Relaxed crystal structures

Mg4Ni6SiP (R-3m), relaxed in r2SCAN:
{"group": "R-3m", "cell": {"a": 4.943, "c": 21.705}, "sites": [["Mg", "6c", 0, 0, 0.1878], ["Mg", "6c", 0, 0, 0.3134], ["Ni", "18h", 0.1668, 0.8332, 0.0847], ["Si", "3a", 0, 0, 0], ["P", "3b", 0, 0, 0.5]]}

Mg3Ni6SiB2 (R-3m), relaxed in r2SCAN:
{"group": "R-3m", "cell": {"a": 4.972, "c": 19.579}, "sites": [["Mg", "3a", 0, 0, 0], ["Mg", "6c", 0, 0, 0.1443], ["Si", "3b", 0, 0, 0.5], ["B", "6c", 0, 0, 0.332], ["Ni", "18h", 0.1679, 0.8321, 0.2637]]}

MgNi4Al3 (R-3m), relaxed in r2SCAN:
{"group": "R-3m", "cell": {"a": 4.091, "c": 20.102}, "sites": [["Mg", "3a", 0, 0, 0], ["Al", "3b", 0, 0, 0.5], ["Al", "6c", 0, 0, 0.2503], ["Ni", "6c", 0, 0, 0.1278], ["Ni", "6c", 0, 0, 0.3788]]}

Li2Mg4Ni9P3 (R-3m), relaxed in r2SCAN:
{"group": "R-3m", "cell": {"a": 4.89, "c": 32.02}, "sites": [["Li", "6c", 0, 0, 0.2349], ["Mg", "6c", 0, 0, 0.3168], ["Mg", "6c", 0, 0, 0.4572], ["Ni", "9d", 0.5, 0, 0.5], ["Ni", "18h", 0.1677, 0.8323, 0.0553], ["P", "3a", 0, 0, 0], ["P", "6c", 0, 0, 0.111]]}

Li2Mg4Ni9P3 (P-3m1), relaxed in r2SCAN:
{"group": "P-3m1", "cell": {"a": 4.911, "c": 10.569}, "sites": [["Li", "2d", "1/3", "2/3", 0.2969], ["Mg", "2d", "1/3", "2/3", 0.0506], ["Mg", "2c", 0, 0, 0.3715], ["Ni", "3f", 0.5, 0, 0.5], ["Ni", "6i", 0.8326, 0.1674, 0.165], ["P", "1a", 0, 0, 0], ["P", "2d", "1/3", "2/3", 0.6676]]}

Mg4Ni6SiP (R-3m), relaxed in PBEsol:
{"group": "R-3m", "cell": {"a": 4.934, "c": 21.664}, "sites": [["Mg", "6c", 0, 0, 0.1878], ["Mg", "6c", 0, 0, 0.3134], ["Ni", "18h", 0.1667, 0.8333, 0.0848], ["Si", "3a", 0, 0, 0], ["P", "3b", 0, 0, 0.5]]}
